Relaxed structures from a DFT study of gaseous ZnEt2(NH3); name: amminediethylzinc

They can include metastable forms and fragments. An ion may have rearranged or come apart. Learned potentials proposed many of the starting structures.

The neutral form of ZnEt2(NH3) (4 C, 13 H, 1 N and 1 Zn atoms, singlet), relaxed in ωB97X-D3(BJ):
19
pbc="F F F"
Zn -0.632 0.289 -0.22
C 1.281 0.691 -2.498
C -0.153 0.964 -2.024
H 2.031 1.145 -1.826
H 1.488 1.089 -3.508
H 1.502 -0.391 -2.541
H -0.343 2.054 -2.048
H -0.867 0.543 -2.756
C -1.188 -0.901 2.479
C -1.815 -0.11 1.322
H -0.327 -0.368 2.923
H -1.895 -1.093 3.307
H -0.819 -1.889 2.15
H -2.704 -0.651 0.95
H -2.214 0.846 1.709
N 1.422 -0.473 0.553
H 1.307 -1.222 1.226
H 2.004 -0.801 -0.211
H 1.922 0.279 1.015

The cation of ZnEt2(NH3) (4 C, 13 H, 1 N and 1 Zn atoms, charge +1, doublet), relaxed in ωB97X-D3(BJ):
19
pbc="F F F"
Zn -0.903 0.334 0.182
C 1.164 -1.827 0.452
C 0.952 -0.524 1.154
H 2.09 -2.293 0.845
H 1.313 -1.702 -0.631
H 0.354 -2.554 0.629
H 0.615 -0.546 2.201
H 1.623 0.307 0.904
C 1.074 1.457 -1.712
C -0.414 1.171 -1.524
H 1.462 2.155 -0.952
H 1.26 1.917 -2.696
H 1.683 0.54 -1.669
H -1.014 2.095 -1.584
H -0.797 0.49 -2.304
N -2.403 -0.185 1.493
H -2.353 0.342 2.364
H -3.326 -0.006 1.099
H -2.382 -1.171 1.749

The anion of ZnEt2(NH3) (4 C, 13 H, 1 N and 1 Zn atoms, charge -1, doublet), relaxed in ωB97X-D3(BJ):
19
pbc="F F F"
Zn 1.022 -0.033 0.64
C -0.948 -2.083 1.774
C -0.118 -1.708 0.541
H -0.305 -2.208 2.661
H -1.675 -1.292 2.035
H -1.529 -3.02 1.65
H -0.782 -1.614 -0.346
H 0.573 -2.539 0.295
C 1.068 1.061 -2.138
C 1.681 1.293 -0.746
H 1.294 0.047 -2.513
H 1.421 1.775 -2.911
H -0.035 1.14 -2.12
H 1.479 2.327 -0.404
H 2.784 1.221 -0.804
N -1.747 1.545 0.56
H -1.758 0.573 0.264
H -1.429 1.531 1.526
H -0.995 1.984 0.036

The neutral form of ZnEt(NH3) (2 C, 8 H, 1 N and 1 Zn atoms, doublet), relaxed in ωB97X-D3(BJ):
12
pbc="F F F"
Zn 1.372 -0.361 1.153
C -0.309 -0.192 -1.331
C 1.043 -0.696 -0.82
H -1.145 -0.672 -0.807
H -0.416 0.89 -1.194
H -0.459 -0.387 -2.4
H 1.86 -0.225 -1.378
H 1.138 -1.773 -0.995
N -0.55 0.728 1.859
H -0.328 1.654 2.208
H -0.998 0.215 2.611
H -1.209 0.821 1.093

The cation of ZnEt(NH3) (2 C, 8 H, 1 N and 1 Zn atoms, charge +1, singlet), relaxed in ωB97X-D3(BJ):
12
pbc="F F F"
Zn 0.171 0.101 0.783
C -0.169 -0.41 -2.063
C 0.796 -0.625 -0.89
H -1.137 -0.885 -1.892
H -0.343 0.649 -2.265
H 0.252 -0.849 -2.971
H 1.767 -0.163 -1.084
H 0.98 -1.688 -0.716
N -0.485 0.858 2.523
H 0.168 1.534 2.92
H -0.622 0.136 3.231
H -1.378 1.341 2.423

The anion of ZnEt(NH3) (2 C, 8 H, 1 N and 1 Zn atoms, charge -1, singlet), relaxed in ωB97X-D3(BJ):
12
pbc="F F F"
Zn 0.166 -1.895 1.134
C -0.528 -0.217 -1.405
C 0.69 -0.819 -0.696
H -1.283 -0.988 -1.608
H -1.027 0.535 -0.778
H -0.313 0.275 -2.369
H 1.448 -0.041 -0.505
H 1.176 -1.559 -1.351
N 0.01 1.459 1.989
H -0.984 1.402 1.791
H 0.181 0.714 2.661
H 0.464 1.136 1.138
